Relaxed structures: I4/mmm In(001) on Pm-3n Nb3Au(100)

5 cells of In(001) on 2 of Nb3Au(100), with [2-10] along [011]; the film is strained by −0.5% and −0.5% in the plane and +1.5% along its normal. The learned potential PET-MAD placed the film on the substrate, for up to three pairs of terminations. DFT then relaxed up to 6 Å on each side of the interface, with the rest of the substrate held and the rest of the film rigid, and the same atoms of each slab alone.

The interface (Au10In25Nb30), relaxed in r2SCAN+rVV10:
65
Lattice="5.2034 5.2034 0 -5.2034 5.2034 0 0 0 35.84" pbc="T T F"
Au -2.601 7.787 6.668
Au 2.603 7.787 6.668
Nb -3.965 5.186 6.785
Nb -1.243 5.188 6.791
Nb 1.238 5.186 6.785
Nb 3.96 5.188 6.791
Nb 0.001 2.594 7.807
Nb 0.001 7.797 7.807
Nb -2.605 3.907 9.214
Nb 2.598 3.907 9.214
Nb -2.602 6.502 9.221
Nb 2.601 6.502 9.221
Au 0.001 5.194 9.29
Au 0.001 10.397 9.29
Nb -0.002 2.594 10.47
Nb -0.002 7.797 10.47
Au -2.602 2.602 11.821
Au 2.602 2.602 11.821
Nb -3.902 5.203 11.821
Nb -1.301 5.203 11.821
Nb 1.301 5.203 11.821
Nb 3.902 5.203 11.821
Nb -0.003 2.605 13.08
Nb 0.004 7.806 13.077
Au 0.007 0.012 14.429
Nb -2.607 3.922 14.386
Nb 2.608 3.904 14.387
Au -0.005 5.216 14.438
Nb -2.605 6.528 14.434
Nb 2.606 6.514 14.398
Nb 0.002 2.612 15.747
Nb -0.02 7.814 15.751
Au -2.614 2.626 16.867
Au 2.593 2.669 16.955
Nb -3.939 5.234 17.045
Nb 1.263 5.204 17.008
Nb 3.928 5.211 16.985
Nb -1.264 5.249 17.062
Nb -0.084 2.546 18.29
Nb 0.06 7.734 18.3
In 2.598 6.348 19.409
In -2.598 3.923 19.513
In -2.641 7.02 19.522
In 0.049 5.059 19.833
In -0.046 10.288 19.775
In -0.992 8.198 21.787
In 1.026 3.027 21.922
In 4.157 6.108 22.401
In 1.127 6.205 22.39
In -2.719 4.522 22.535
In -1.571 2.563 24.992
In 2.591 4.644 24.992
In -0.531 5.685 24.992
In -3.653 6.726 24.992
In 0.51 8.807 24.992
In 0.508 3.596 27.35
In -2.614 4.636 27.35
In 4.671 5.677 27.35
In 1.549 6.718 27.35
In -1.574 7.758 27.35
In -1.573 2.558 29.726
In 2.589 4.639 29.726
In -0.533 5.679 29.726
In -3.655 6.72 29.726
In 0.508 8.802 29.726

The strained slab of I4/mmm In(001) alone (In25), relaxed in r2SCAN+rVV10:
25
Lattice="5.2034 5.2034 0 -5.2034 5.2034 0 0 0 23.04" pbc="T T F"
In 1.31 1.729 6.417
In -1.813 2.77 6.417
In 2.35 4.851 6.417
In -0.772 5.892 6.417
In 0.269 9.014 6.417
In 0.269 3.81 8.914
In -2.853 4.851 8.914
In 4.432 5.892 8.914
In 1.31 6.932 8.914
In -1.812 7.973 8.914
In 1.313 1.73 11.52
In -1.809 2.77 11.52
In 2.354 4.852 11.52
In -0.768 5.892 11.52
In 0.273 9.014 11.52
In 0.271 3.803 13.879
In -2.851 4.844 13.879
In 4.433 5.885 13.879
In 1.311 6.925 13.879
In -1.811 7.966 13.879
In 1.312 1.724 16.254
In -1.81 2.765 16.254
In 2.352 4.846 16.254
In -0.77 5.887 16.254
In 0.271 9.009 16.254

The interface (Au10In25Nb30), relaxed in r2SCAN+rVV10:
65
Lattice="5.2034 5.2034 0 -5.2034 5.2034 0 0 0 38.4" pbc="T T F"
Nb -0.01 2.581 7.494
Nb -0.01 7.784 7.494
Au 0.007 5.185 8.53
Au 0.007 10.388 8.53
Nb -2.597 3.86 8.708
Nb 2.607 3.86 8.708
Nb -2.601 6.529 8.714
Nb 2.603 6.529 8.714
Nb 0.004 2.588 9.917
Nb 0.004 7.791 9.917
Nb -3.901 5.195 11.199
Nb -1.299 5.197 11.197
Nb 1.302 5.195 11.199
Nb 3.904 5.197 11.197
Au -2.599 7.797 11.262
Au 2.605 7.797 11.262
Nb 0 2.602 12.532
Nb 0 7.805 12.532
Au 0 0 13.833
Nb -2.602 3.902 13.833
Nb 2.602 3.902 13.833
Au 0 5.203 13.833
Nb -2.602 6.504 13.833
Nb 2.602 6.504 13.833
Nb 0.018 2.599 15.087
Nb -0.015 7.804 15.106
Au -2.6 2.603 16.357
Nb -3.894 5.199 16.424
Nb 1.31 5.193 16.448
Nb 3.892 5.187 16.417
Au -2.604 7.795 16.427
Nb -1.299 5.202 16.451
Nb 0.017 2.602 17.669
Nb -0.018 7.782 17.693
Nb -2.588 3.871 18.909
Nb 2.601 6.511 18.879
Nb 2.625 3.892 19.041
Au 0.01 5.184 19.026
Nb -2.595 6.504 19.049
Au 0.012 10.392 18.961
In -0.171 2.474 20.493
In 0.249 7.899 20.559
In -2.159 4.754 21.617
In 2.334 5.569 21.605
In -2.611 7.79 21.76
In -0.494 1.747 23.433
In 1.706 7.676 23.658
In 0.179 4.697 23.759
In -0.867 9.184 23.783
In -2.663 6.236 24.254
In 1.485 3.236 26.45
In -1.637 4.277 26.45
In -4.759 5.317 26.45
In 2.526 6.358 26.45
In -0.596 7.399 26.45
In -0.598 2.187 28.809
In 3.565 4.269 28.809
In 0.443 5.309 28.809
In -2.679 6.35 28.809
In 1.483 8.431 28.809
In 1.484 3.23 31.184
In -1.639 4.271 31.184
In -4.761 5.312 31.184
In 2.524 6.353 31.184
In -0.598 7.393 31.184
